Relaxed structures: amorphous SiO2/HfO2 with an oxide layer of 75% Te and 25% Al

Each slab has the added oxide between SiO2 below and HfO2 above. Learned potentials melted, quenched and relaxed it. DFT then relaxed only its middle, for up to 12 steps.

A slab (Al2Hf24O111Si24Te6), relaxed in r2SCAN:
167
Lattice="10.5 0 0 0 10.5 0 0 0 30" pbc="T T F"
O 4.976 3.59 5.438
O 7.311 4.863 5.49
O 5.118 6.359 5.498
O 5.819 0.955 5.639
O 6.064 8.851 5.551
O 8.697 2.614 5.744
O 8.28 0.032 5.771
O 0.345 1.408 5.817
O 3.318 1.573 5.917
Si 5.746 4.946 5.955
Si 4.845 2.131 6.19
O 9.864 5.05 6.248
Si 5.002 7.804 6.228
O 3.46 8.271 6.154
Si 6.719 10.214 6.175
Si 9.296 1.217 6.32
Si 8.514 4.124 6.302
Si 1.825 1.175 6.495
O 1.703 10.051 6.5
O 1.164 7.209 6.705
Si 2.095 8.552 6.98
Si 0.31 5.913 7.279
O 5.679 4.941 7.587
O 5.481 2.404 7.7
O 1.847 2.175 7.782
O 7.958 3.794 7.799
O 5.318 7.782 7.828
O 6.62 9.999 7.813
O 9.252 0.925 7.95
O 1.253 4.799 8.012
Si 6.4 3.652 8.271
O 9.771 6.56 8.305
O 2.117 8.838 8.579
Si 1.799 3.466 8.761
Si 5.643 9.071 8.761
O 8.858 8.914 8.979
O 4.357 10.012 9.079
Si 9.034 0.016 9.268
O 3.296 3.84 9.252
Si 9.453 7.516 9.555
O 5.939 3.85 9.829
Si 2.993 9.496 9.781
O 1.02 2.787 10.032
O 10.334 0.354 10.149
O 6.317 8.679 10.158
O 7.793 0.375 10.264
O 2.342 0.329 10.443
Si 4.41 4.145 10.394
O 8.378 6.761 10.518
O 0.271 7.843 10.476
Si 1.046 1.269 10.681
O 3.358 8.314 10.819
O 4.149 5.686 10.881
Si 7.021 9.746 11.171
O 4.18 3.106 11.612
Si 3.531 6.953 11.704
Si 0.629 7.578 12.039
O 8.095 8.868 12.045
O 1.96 6.647 12.139
Si 8.249 7.225 12.083
O 5.921 10.478 12.057
O 0.776 1.555 12.268
O 9.768 6.874 12.667
Te 9.505 2.073 12.874
O 7.049 6.59 12.906
O 4.49 7.266 12.95
O 0.78 8.917 12.974
Si 4.364 2.693 13.163
O 4.062 1.087 13.514
O 5.991 2.548 13.566
O 10.052 3.671 13.668
Si 5.78 6.938 13.931
Te 5.895 0.611 13.967
O 3.523 3.691 14.077
O 9.452 0.925 14.284
Te 0.449 5.185 14.703
O 5.465 5.651 14.813
O 6.147 8.245 14.815
Te 0.032 8.776 14.788
O 9.322 5.911 15.207
O 1.133 7.362 15.249
Al 4.256 4.573 15.397
O 1.157 10.063 15.582
O 5.176 0.248 15.853
Te 0.857 1.486 16.018
O 7.696 3.834 16.347
O 2.983 5.345 16.313
O 4.984 3.275 16.391
O 0.406 4.229 16.351
O 4.018 7.888 16.579
Hf 5.78 8.838 16.75
O 2.444 1.369 17.041
Hf 9.138 4.956 17.137
O 9.96 1.379 17.205
Si 6.413 3.434 17.195
O 7.744 9.35 17.246
Te 2.735 6.84 17.425
Hf 4.379 1.311 17.453
O 6.435 1.922 17.87
O 9.168 6.754 18.026
O 6.248 7.364 18.102
O 4.813 10.033 18.345
Hf 8.822 0.024 18.534
O 6.294 4.406 18.471
Al 7.874 7.835 18.647
O 0.171 9.733 18.619
O 3.805 6.186 18.933
O 9.242 4.21 18.973
O 4.296 2.409 19.187
O 1.074 5.954 19.154
O 1.245 2.609 19.452
O 8.22 1.718 19.716
O 8.273 9.143 19.734
Hf 5.819 6.038 19.785
Hf 6.278 2.48 19.976
O 7.731 6.509 20.035
Hf 9.714 6.038 20.118
O 2.767 8.331 20.112
Hf 9.977 2.678 20.267
Hf 1.082 9.6 20.305
O 2.773 0.359 20.437
Hf 4.396 9.575 20.354
Hf 2.821 2.513 20.561
Hf 2.332 6.268 20.581
O 5.341 7.799 20.815
O 0.133 0.801 20.938
O 5.572 0.809 20.861
O 5.86 4.252 20.892
O 2.904 4.431 20.876
O 0.383 7.661 20.911
O 0.053 4.44 21.037
O 4.135 2.572 22.532
O 9.386 2.568 22.531
O 4.138 6.065 22.526
O 9.385 6.07 22.526
O 4.135 9.581 22.524
O 9.384 9.58 22.522
O 1.411 2.57 22.73
O 6.661 2.567 22.72
O 1.408 6.067 22.723
O 6.659 6.063 22.727
O 1.408 9.572 22.72
O 6.657 9.566 22.724
Hf 0.292 0.82 23.015
Hf 5.542 0.817 23.012
Hf 0.294 4.317 23.018
Hf 5.542 4.313 23.017
Hf 0.295 7.82 23.01
Hf 5.548 7.815 23.014
Hf 2.879 2.568 24.117
Hf 8.126 2.564 24.113
Hf 2.88 6.067 24.109
Hf 8.13 6.064 24.112
Hf 2.879 9.572 24.107
Hf 8.13 9.569 24.109
O 1.726 0.817 24.541
O 4.168 0.82 24.486
O 6.975 0.817 24.538
O 9.417 0.816 24.487
O 1.73 4.321 24.544
O 4.17 4.319 24.49
O 6.978 4.312 24.542
O 9.418 4.319 24.486
O 1.733 7.82 24.532
O 4.172 7.821 24.479
O 6.983 7.815 24.538
O 9.422 7.821 24.479

A slab (Al2Hf24O111Si24Te6), relaxed in r2SCAN:
167
Lattice="10.5 0 0 0 10.5 0 0 0 31" pbc="T T F"
O 4.485 0.013 5.395
O 4.401 7.62 5.457
O 4.502 2.638 5.941
O 2.312 8.982 6.035
Si 3.951 9.093 5.994
O 3.802 5.15 6.137
Si 5.057 1.201 6.392
O 6.688 1.162 6.557
Si 4.222 6.594 6.738
O 2.048 3.235 6.769
Si 3.596 3.694 6.785
O 0.42 6.954 7.172
Si 1.615 8.083 7.244
O 8.996 0.065 7.444
O 10.227 4.294 7.394
O 5.656 6.439 7.481
O 4.698 9.013 7.457
O 8.428 6.353 7.67
O 2.917 7.122 7.653
Si 7.608 0.792 7.873
O 4.47 0.941 7.909
Si 0.862 3.185 7.869
Si 9.959 5.845 7.911
O 0.916 9.347 8.045
O 0.477 1.61 8.052
Si 10.395 0.1 8.306
O 4.059 3.789 8.333
Si 6.963 6.134 8.373
Si 5.059 10.08 8.605
O 8.03 2.126 8.744
O 6.933 4.547 8.663
O 6.671 10.283 8.772
O 1.39 3.783 9.296
Si 5.379 3.915 9.316
O 10.27 5.878 9.484
O 6.905 7.206 9.578
O 5.795 2.422 9.806
O 10.152 10.424 9.912
O 4.356 9.684 9.961
Si 7.351 2.226 10.211
Si 0.888 4.995 10.28
O 4.884 4.605 10.728
O 2.083 6.043 10.661
Si 7.384 7.73 11.026
O 8.749 8.58 11.046
Si 10.168 9.353 11.133
O 7.782 3.474 11.219
O 0.937 8.343 11.156
O 7.609 1.081 11.375
Si 4.631 9.13 11.446
O 0.191 4.425 11.572
O 6.133 8.573 11.634
Si 2.062 7.295 11.704
O 3.533 7.996 11.742
O 7.646 6.401 11.886
Si 4.661 4.212 12.312
O 4.495 10.426 12.403
O 4.684 2.572 12.53
O 10.271 10.192 12.536
O 2.262 1.411 12.788
Te 7.798 2.419 12.852
O 3.289 4.699 12.958
Si 3.872 1.267 13.059
O 9.645 2.358 13.135
Al 10.154 4.099 13.133
O 5.921 4.816 13.15
O 1.764 6.747 13.202
Si 7.29 5.698 13.273
O 8.436 4.543 13.55
Te 0.943 0.409 13.872
Si 2.229 5.388 14.013
O 2.082 9.495 14.098
O 0.892 4.496 14.24
O 7.182 6.869 14.376
O 4.135 0.984 14.668
Te 4.164 9.598 15.232
O 2.874 5.617 15.458
O 8.998 6.04 15.861
Si 7.764 7.115 15.9
O 6.642 1.798 16.128
O 8.292 8.626 16.225
O 1.294 2.122 16.341
O 5.083 4.086 16.342
O 10.059 0.064 16.435
O 0.584 7.704 16.423
O 5.654 9.751 16.381
O 2.985 10.115 16.637
Te 6.835 3.566 16.675
Te 0.141 5.887 16.838
O 6.614 6.778 16.929
Te 10.017 2.087 16.956
O 4.054 7.573 17.012
Hf 3.761 5.373 17.335
Si 8.957 9.695 17.264
Hf 2.204 8.262 17.421
Al 6.088 0.578 17.493
Hf 2.893 1.768 17.583
O 7.827 0.257 17.871
O 10.235 3.761 17.968
O 4.821 1.652 18.113
O 3.161 3.651 18.279
O 2.127 6.372 18.261
Hf 5.693 8.014 18.328
O 9.663 6.179 18.438
O 6.975 3.1 18.534
O 9.614 9.011 18.583
O 9.925 1.36 18.729
O 5.106 5.322 18.846
O 2.023 1.019 19.016
O 5.752 9.913 18.996
O 1.939 8.949 19.186
Hf 4.949 3.325 19.636
O 7.075 7.317 19.631
O 4.344 7.72 19.773
Hf 8.023 1.44 19.857
Hf 10.039 4.518 19.907
Hf 0.546 10.435 19.883
Hf 9.146 7.511 20.043
Hf 2.283 7.301 20.495
O 6.113 1.608 20.65
O 0.454 6.342 20.625
O 8.836 0.009 20.845
O 9.038 2.866 20.759
O 8.716 5.575 20.914
Hf 5.508 6.243 20.882
O 3.444 5.651 21.048
O 0.279 8.757 21.006
O 0.932 3.807 21.134
O 5.922 4.263 21.082
Hf 5.271 10.141 21.068
O 3.76 2.892 21.285
O 0.828 0.898 21.585
O 3.556 0.166 21.774
O 6.035 8.511 21.819
O 8.723 7.819 21.992
O 2.917 8.043 22.144
Hf 10.321 2.55 22.446
Hf 2.555 4.323 22.38
Hf 5.185 2.545 22.759
Hf 9.914 6.111 22.775
Hf 9.814 9.551 22.753
O 5.984 0.479 22.926
O 5.85 6.238 22.853
O 1.439 5.85 23.071
Hf 2.342 0.759 23.306
O 9.491 1.016 23.448
O 9.532 4.184 23.352
Hf 7.205 7.802 23.387
O 1.59 2.687 23.478
O 7.012 2.89 23.644
O 4.224 4.311 23.58
O 1.057 9.814 23.609
O 10.47 7.725 23.857
Hf 2.062 7.883 23.861
O 8.147 9.481 24.005
O 4.059 1.501 24.13
O 8.268 6.224 24.093
Hf 5.098 10.066 24.543
Hf 7.78 1.14 24.564
Hf 4.866 6.024 24.603
O 3.179 9.615 24.561
O 5.664 8.095 24.713
Hf 7.904 4.267 24.778
O 3.112 6.755 25.105
O 6.25 5.025 25.577
O 6.338 0.448 25.733
O 8.503 2.611 25.683

A slab (Al2Hf24O111Si24Te6), relaxed in r2SCAN:
167
Lattice="10.5 0 0 0 10.5 0 0 0 30" pbc="T T F"
O 0.985 2.749 5.352
O 1.237 5.369 5.478
O 4.037 5.784 5.55
O 2.121 0.061 5.726
O 10.129 0.573 5.726
O 2.299 7.861 5.703
O 9.185 4.072 5.934
Si 0.334 4.105 6.049
O 6.572 4.59 6.037
Si 2.515 6.272 6.026
O 8.583 8.67 6.031
Si 1.067 1.28 6.061
O 7.373 2.01 6.114
O 6.233 7.219 6.097
Si 5.492 5.781 6.363
Si 7.741 3.559 6.565
Si 1.964 9.177 6.601
Si 9.562 9.841 6.639
O 6.373 9.893 6.571
Si 7.108 8.425 6.73
Si 7.122 0.737 7.129
O 0.416 9.106 7.151
O 1.441 1.63 7.63
O 0.587 4.054 7.65
O 2.531 6.176 7.644
O 8.574 0.166 7.656
O 5.068 5.57 7.924
O 2.905 9.26 7.927
O 7.752 3.458 8.221
O 3.155 3.699 8.194
O 7.347 8.009 8.289
O 6.284 1.317 8.385
Si 1.657 3.068 8.366
Si 3.575 5.255 8.478
Si 6.897 2.531 9.281
O 3.525 0.982 9.377
Si 2.819 10.005 9.366
O 9.456 8.737 9.746
Si 7.897 8.308 9.758
O 5.472 2.992 9.94
O 1.28 10.073 9.855
O 1.324 3.095 9.966
O 3.514 5.739 9.989
O 6.981 9.511 10.317
O 7.885 2.016 10.445
O 3.642 9.073 10.405
Si 4.412 1.838 10.46
O 7.69 6.983 10.673
Si 0.008 9.539 10.694
O 9.766 0.339 11.286
O 5.23 0.753 11.314
O 3.402 2.583 11.449
Si 1.935 3.252 11.479
Si 3.463 5.747 11.588
Si 6.269 10.079 11.639
Si 8.529 1.26 11.738
O 9.911 5.871 11.826
O 0.544 8.522 11.836
O 2.214 4.794 11.982
Si 8.374 6.381 12.005
Si 3.823 8.72 11.958
O 4.896 5.35 12.15
O 3.209 7.236 12.205
O 5.421 8.864 12.331
O 7.432 0.298 12.508
O 1.044 2.541 12.59
O 7.414 5.278 12.665
O 8.984 2.365 12.791
O 3.041 9.724 12.97
O 8.776 7.621 13.078
Te 0.172 7.163 13.174
Si 5.943 5.129 13.357
Si 10.332 2.656 13.669
O 5.519 3.556 13.728
O 10.26 4.15 14.278
O 5.808 6.11 14.616
O 0.904 8.986 14.614
O 10.465 1.563 14.846
Te 2.736 9.209 14.805
O 7.752 3.599 15.081
Te 6.237 2.62 15.195
O 3.082 0.453 15.409
O 9.896 6.672 15.408
Te 7.156 7.295 15.729
Hf 9.344 4.64 15.956
Te 2.252 5.523 16.521
O 5.265 3.46 16.558
O 5.61 7.947 16.614
O 7.691 5.762 16.669
Te 10.088 1.005 16.773
Al 10.244 7.773 16.773
O 0.674 4.68 16.924
O 1.627 7.27 16.984
O 8.471 8.382 17.069
Al 2.837 0.67 17.177
O 1.311 1.518 17.163
O 9.271 2.901 17.167
O 0.347 9.392 17.393
O 3.242 9.511 17.639
O 3.166 5.044 18.055
O 3.711 1.676 18.33
Hf 4.952 8.53 18.404
O 10.084 6.93 18.545
Hf 4.944 3.324 18.561
O 9.824 1.174 18.802
Hf 1.657 8.57 18.832
O 6.73 2.396 18.977
O 3.404 7.486 19.146
O 6.713 7.609 19.128
Hf 8.9 3.056 19.207
Hf 8.622 8.369 19.163
O 5.607 10.119 19.29
O 5.38 5.058 19.391
O 0.059 4.025 19.72
O 1.944 10.383 19.737
O 8.158 4.825 19.855
O 3.397 3.61 20.081
O 0.016 8.884 20.076
O 8.268 10.012 20.185
Hf 3.043 1.566 20.326
Hf 3.394 5.699 20.277
Hf 10.155 5.797 20.314
Hf 6.718 0.85 20.38
Hf 10.387 0.331 20.505
Hf 6.704 6.093 20.451
O 1.525 6.553 20.66
O 8.543 1.92 20.924
O 8.533 7.125 20.904
O 4.961 1.72 20.984
O 1.231 1.885 21.03
O 4.889 6.861 21.059
O 3.179 0.559 22.587
O 6.688 0.562 22.585
O 10.189 0.561 22.581
O 3.176 5.811 22.589
O 6.686 5.815 22.585
O 10.183 5.815 22.591
O 3.181 3.083 22.787
O 6.684 3.087 22.777
O 10.182 3.089 22.779
O 3.191 8.336 22.784
O 6.691 8.339 22.776
O 10.194 8.336 22.784
Hf 1.43 1.968 23.07
Hf 4.934 1.971 23.072
Hf 8.435 1.971 23.066
Hf 1.44 7.219 23.077
Hf 4.94 7.222 23.071
Hf 8.44 7.222 23.071
Hf 3.182 4.554 24.172
Hf 6.685 4.556 24.166
Hf 10.182 4.555 24.172
Hf 3.191 9.804 24.172
Hf 6.693 9.804 24.167
Hf 10.193 9.807 24.168
O 1.435 0.593 24.542
O 4.937 0.595 24.541
O 8.444 0.595 24.536
O 1.434 5.844 24.549
O 4.933 5.846 24.538
O 8.431 5.847 24.544
O 1.428 3.402 24.599
O 4.936 3.406 24.597
O 8.432 3.405 24.595
O 1.445 8.652 24.604
O 4.946 8.654 24.599
O 8.44 8.655 24.597

A slab (Al2Hf24O111Si24Te6), relaxed in r2SCAN:
167
Lattice="10.5 0 0 0 10.5 0 0 0 30" pbc="T T F"
O 5.09 1.649 5.406
O 2.459 2.173 5.421
O 3.092 10.142 5.388
O 7.808 2.2 5.671
O 2.63 7.328 5.695
Si 3.602 1.123 5.891
O 6.095 4.151 5.932
O 10.441 2.784 5.986
O 9.418 0.23 6.149
Si 6.279 2.517 6.123
O 2.141 4.635 6.079
O 0.182 6.115 6.141
Si 3.26 8.761 6.239
Si 1.507 3.139 6.318
Si 9.194 1.832 6.447
Si 1.749 6.162 6.471
O 4.846 8.746 6.462
O 8.343 5.433 6.578
O 9.32 8.074 6.706
Si 6.777 5.261 6.923
O 6.265 6.781 6.878
O 7.219 9.412 7.001
Si 9.443 6.507 7.077
Si 8.832 9.543 7.102
Si 6.088 8.315 7.368
O 3.617 1.126 7.522
O 6.202 2.205 7.721
O 2.619 8.9 7.716
O 1.699 2.822 7.913
O 8.988 1.961 8.072
O 1.749 6.509 8.079
O 6.53 4.688 8.423
Si 3.077 2.262 8.549
O 4.138 3.494 8.649
O 9.324 9.931 8.6
O 9.465 6.393 8.709
Si 5.746 3.326 8.8
Si 2.61 7.685 8.791
O 5.972 8.357 9.001
O 3.969 6.852 9.105
Si 8.786 0.82 9.237
O 7.29 0.447 9.881
O 2.867 1.762 10.063
Si 5.162 7.405 10.063
O 2.156 8.415 10.177
O 6.198 2.944 10.265
Si 9.653 6.275 10.277
O 0.662 5.788 10.528
O 6.144 6.303 10.699
O 9.367 1.093 10.767
O 9.384 7.745 10.931
O 8.564 5.26 10.958
O 4.494 8.179 11.32
Si 7.91 0.56 11.404
Si 3.005 8.808 11.523
Si 3.219 1.457 11.616
Si 7.193 5.67 11.738
O 3.374 10.37 11.728
O 3.191 5.553 11.781
Si 6.058 2.836 11.855
Te 1.554 4.88 11.986
O 4.534 2.301 12.148
O 8.056 9.653 12.239
O 7.103 1.646 12.302
O 6.538 4.318 12.421
Si 8.767 8.176 12.353
O 1.921 1.865 12.493
O 7.704 6.929 12.753
O 2.109 8.373 12.799
O 0.767 6.104 13.258
O 9.962 8.325 13.46
Si 0.98 7.657 13.717
O 10.066 2.207 13.813
Si 1.251 2.155 13.934
O 1.911 3.611 14.332
O 1.453 1.019 15.032
Te 9.209 1.023 15.101
O 7.558 1.813 15.283
O 1.364 7.652 15.279
Te 8.345 6.321 15.534
O 10.448 4.583 15.629
O 7.825 4.566 15.672
O 6.778 7.313 15.892
Te 1.759 4.539 16.118
O 5.476 10.392 16.37
O 10.049 1.875 16.638
Al 1.292 1.187 16.824
O 2.231 2.807 16.795
Hf 6.273 1.615 16.994
Te 0.433 8.426 17.02
O 1.574 9.909 16.974
Hf 6.415 8.878 17.107
Hf 9.316 3.943 17.229
O 8.015 10.026 17.246
O 8.829 6.09 17.413
O 4.779 2.746 17.526
O 7.732 2.859 17.771
O 0.723 4.472 18.025
O 1.361 7.447 18.321
O 4.965 8.618 18.559
O 1.489 1.373 18.665
Hf 3.183 2.682 18.73
O 10.174 9.239 18.719
O 6.671 0.921 18.921
O 3.999 0.734 18.963
O 7.383 8.067 18.955
O 6.377 4.89 19.243
Te 3.314 9.508 19.243
O 9.107 4.185 19.393
O 3.012 4.583 19.441
Hf 8.051 6.044 19.377
Hf 8.371 10.065 19.364
Al 7.986 2.768 19.524
O 9.201 1.461 19.638
Hf 0.979 4.887 20.083
O 9.851 6.484 20.172
Hf 0.486 1.048 20.445
Hf 0.427 8.145 20.412
O 4.344 2.738 20.5
Hf 4.922 4.785 20.53
Hf 5.822 8.078 20.496
Hf 5.514 1.101 20.558
O 4.468 6.672 20.609
O 1.334 2.936 20.805
O 4.418 9.675 20.815
O 1.79 9.92 20.793
O 6.974 2.679 20.931
O 1.736 6.536 20.937
O 9.716 9.792 20.931
O 6.978 9.914 20.931
O 7.144 6.588 21.049
O 0.565 1.174 22.574
O 5.814 1.169 22.586
O 0.56 4.669 22.575
O 5.81 4.663 22.588
O 0.562 8.171 22.576
O 5.811 8.159 22.587
O 3.094 1.168 22.77
O 8.343 1.166 22.779
O 3.09 4.673 22.772
O 8.337 4.664 22.788
O 3.092 8.171 22.772
O 8.34 8.166 22.783
Hf 1.976 2.92 23.053
Hf 7.226 2.914 23.074
Hf 1.976 6.421 23.056
Hf 7.226 6.415 23.074
Hf 1.977 9.92 23.056
Hf 7.229 9.916 23.07
Hf 4.56 1.167 24.167
Hf 9.818 1.167 24.165
Hf 4.559 4.668 24.168
Hf 9.817 4.665 24.166
Hf 4.559 8.167 24.168
Hf 9.816 8.167 24.166
O 0.613 2.92 24.532
O 5.856 2.914 24.547
O 0.612 6.418 24.532
O 5.856 6.412 24.547
O 0.611 9.922 24.531
O 5.855 9.916 24.537
O 3.413 2.919 24.583
O 8.67 2.914 24.599
O 3.413 6.421 24.587
O 8.671 6.418 24.596
O 3.412 9.919 24.59
O 8.669 9.918 24.596

A slab (Al2Hf24O111Si24Te6), relaxed in r2SCAN:
167
Lattice="10.5 0 0 0 10.5 0 0 0 30" pbc="T T F"
O 4.387 8.602 5.446
O 2.157 7.042 5.585
O 7.006 9.18 5.611
O 1.742 9.541 5.664
O 4.971 0.527 5.856
O 9.665 8.575 5.873
Si 2.89 8.423 6.021
Si 5.517 9.542 6.162
O 5.868 2.868 6.3
O 2.182 4.626 6.325
O 10.315 5.756 6.265
O 10.125 0.453 6.393
O 7.888 6.806 6.369
Si 8.16 8.385 6.444
O 8.047 4.34 6.47
Si 0.329 9.527 6.483
O 3.144 2.26 6.608
Si 1.388 6 6.563
Si 4.702 1.822 6.767
O 0.4 2.81 6.784
Si 8.85 5.644 6.934
Si 1.938 3.24 7.088
Si 7.188 3.207 7.192
O 8.286 2.009 7.347
Si 9.874 1.693 7.365
O 3.113 8.473 7.638
O 5.635 9.435 7.775
O 8.072 8.752 8.039
O 0.643 9.047 8.021
O 1.496 6.551 8.094
O 4.987 1.571 8.359
O 8.966 5.626 8.557
Si 1.843 8.073 8.562
O 1.97 3.516 8.673
O 6.578 3.609 8.662
O 10.328 1.296 8.85
Si 6.776 9.222 8.902
O 7.245 0.21 9.324
Si 7.69 4.832 9.46
Si 4.825 1.735 9.959
O 2.126 8.161 10.138
O 6.282 8.353 10.112
Si 2.208 3.269 10.239
O 6.637 5.813 10.168
O 3.828 2.948 10.344
Si 10.374 1.244 10.444
O 4.117 0.415 10.591
O 8.64 4.217 10.622
Si 7.467 0.925 10.726
O 1.234 2.044 10.772
O 4.284 6.741 10.785
O 8.862 1.781 10.88
O 6.207 1.935 10.852
Si 5.886 7.031 10.955
O 2.074 4.518 11.226
O 10.361 10.301 11.22
Si 3.052 7.641 11.381
O 7.708 10.191 11.742
O 3.833 8.867 12.112
Si 9.199 9.703 12.219
O 9.287 8.094 12.264
Te 3.471 0.216 12.436
Te 8.545 3.795 12.506
O 2.22 6.943 12.533
O 6.29 7.231 12.491
Te 3.526 4.372 12.683
O 8.526 5.636 12.836
O 10.29 3.386 12.866
O 2.875 2.634 13.003
O 4.973 0.373 13.426
Si 9.141 6.992 13.467
O 9.185 10.282 13.706
O 5.261 3.828 13.872
Te 6.359 8.705 13.974
O 2.274 4.846 14.095
Al 1.685 6.566 14.148
O 10.475 6.715 14.254
O 0.784 0.983 14.486
Hf 1.257 2.916 14.458
O 8.045 7.599 14.558
O 5.096 7.753 14.877
Si 9.974 0.234 15.047
O 2.398 7.299 15.537
Te 5.496 3.565 15.715
O 7.401 3.683 15.739
O 10.431 3.72 15.679
O 2.635 2.49 15.858
O 10.172 9.345 15.892
O 6.948 9.468 15.882
O 9.07 1.192 15.963
O 4.847 5.273 16.11
O 4.483 0.696 16.526
Hf 4.05 7.06 16.493
Hf 8.349 8.059 16.686
Si 3.031 1.297 16.848
Hf 9.075 2.978 16.795
O 7.383 6.363 17.02
O 1.774 0.221 17.099
Al 0.747 9.08 17.296
Hf 6.01 10.367 17.522
O 4.686 8.681 17.569
O 10.018 7.608 17.684
O 7.08 1.55 18.208
O 1.962 8.205 18.226
Si 7.272 5.396 18.322
O 7.466 8.999 18.325
O 3.074 1.871 18.395
O 0.022 2.536 18.373
O 8.451 4.218 18.372
O 3.865 6.478 18.512
O 6.053 4.346 18.65
O 10.494 9.814 18.822
Hf 1.069 0.9 19.003
Hf 3.688 8.637 19.378
O 5.026 10.373 19.406
Hf 7.147 2.882 19.648
O 2.183 4.489 19.614
O 7.36 6.359 19.589
Hf 0.303 7.54 19.582
O 10.379 5.659 19.722
O 2.52 10.208 19.984
Hf 0.209 3.791 20.062
Te 3.564 5.561 20.129
Hf 7.221 8.203 20.125
Hf 3.791 1.291 20.186
O 2.287 7.208 20.527
O 1.758 2.156 20.59
O 5.45 2.357 20.602
O 8.972 2.703 20.578
O 5.265 7.82 20.563
O 9.121 7.979 20.635
O 0.225 3.82 22.255
O 3.726 3.821 22.256
O 7.228 3.817 22.256
O 0.233 9.071 22.251
O 3.732 9.066 22.252
O 7.227 9.069 22.254
O 0.226 1.295 22.449
O 3.729 1.293 22.442
O 7.224 1.292 22.447
O 0.223 6.543 22.45
O 7.231 6.539 22.444
O 3.726 6.541 22.452
Hf 1.977 2.41 22.735
Hf 5.475 2.412 22.737
Hf 8.975 2.41 22.737
Hf 1.976 7.657 22.735
Hf 5.479 7.658 22.736
Hf 8.976 7.66 22.735
Hf 0.222 5.072 23.84
Hf 3.724 5.071 23.842
Hf 7.227 5.074 23.839
Hf 0.228 10.322 23.835
Hf 3.729 10.322 23.833
Hf 7.225 10.324 23.838
O 1.974 3.776 24.211
O 5.473 3.78 24.212
O 8.974 3.78 24.21
O 1.981 9.026 24.206
O 5.48 9.029 24.208
O 8.98 9.033 24.203
O 1.98 0.968 24.258
O 5.474 0.973 24.265
O 8.974 0.972 24.264
O 1.97 6.218 24.264
O 5.479 6.221 24.263
O 8.972 6.224 24.27
